Cubic Sr6SiO8 from first principles

Sr6SiO8 was derived from Sr6SnO8 (Fm-3m; itself a constructed crystal) by replacing Sn by Si.

We optimised the atoms and lattice with plane-wave r2SCAN in our DFT code, keeping the symmetry. We then ran the hybrid HSE06 (our DFT code) and mTASK (VASP) on the result. For comparison we relaxed it with PBEsol (our DFT code).

Computing times, on virtual CPUs of a shared AMD EPYC server
Method | k-points | One run
r2SCAN (our DFT code) | 5×5×5 | 34 s on 1 CPU
PBEsol (our DFT code) | 5×5×5 | 23 s on 1 CPU
mTASK (VASP) | 5×5×5 | not given
HSE06 (our DFT code) | 3×3×3 | 43 s on 1 CPU
One run is the wall time to compute the 15-atom cell from scratch, at fixed geometry with those k-points, plus any analysis of its bands, orbitals and charges, which differs between methods.

mTASK is a more strongly nonlocal form of the meta-GGA TASK, made for the gaps of low-dimensional materials.

data_Sr6SiO8
_symmetry_space_group_name_H-M 'Fm-3m'
_symmetry_Int_Tables_number 225
_cell_length_a 9.938
_cell_length_b 9.938
_cell_length_c 9.938
_cell_angle_alpha 90
_cell_angle_beta 90
_cell_angle_gamma 90
loop_
_atom_site_label
_atom_site_fract_x
_atom_site_fract_y
_atom_site_fract_z
O1 0.25 0.25 0.25
O2 0 0 0.191
Sr1 0 0.25 0.25
Si1 0 0 0

Sr has 6 O at 2.48 to 2.55 Å; Si has 6 O at 1.90 Å.

Property | Method and value
Band gap (eV) | r2SCAN gives 1.84, HSE06 gives 2.92, PBEsol gives 1.57, mTASK gives 4.55
Formation energy (eV/atom) | r2SCAN gives −2.863, PBEsol gives −2.728
Volume per atom (Å³) | r2SCAN gives 16.36, PBEsol gives 16.09
Mean static permittivity | r2SCAN gives 16.1, PBEsol gives 16.9
Bulk modulus (GPa) | PBEsol gives 100
Harmonic-mean electron mass (m_e) | r2SCAN gives 0.444, PBEsol gives 0.419, mTASK gives 0.532
Harmonic-mean hole mass (m_e) | r2SCAN gives 1.33, PBEsol gives 1.24, mTASK gives 1.28
Mean electronic permittivity | r2SCAN gives 3.37, PBEsol gives 3.67
Shear modulus (GPa) | PBEsol gives 61
Debye temperature from elasticity (K) | PBEsol gives 472

In r2SCAN the gap is indirect; the valence edge is mainly O p; the conduction edge is mainly Sr d and Sr s.

At 0 K, r2SCAN finds no imaginary vibration at the zone centre.